Relaxed crystal structures

Ba3OTe (Pnma), relaxed in r2SCAN+rVV10:
{"group": "Pnma", "cell": {"a": 8.593, "b": 10.419, "c": 7.455}, "sites": [["Te", "4c", 0.0931, 0.25, 0.9279], ["O", "4b", 0, 0, 0.5], ["Ba", "4c", 0.4774, 0.25, 0.1015], ["Ba", "8d", 0.2738, 0.0376, 0.6428]]}
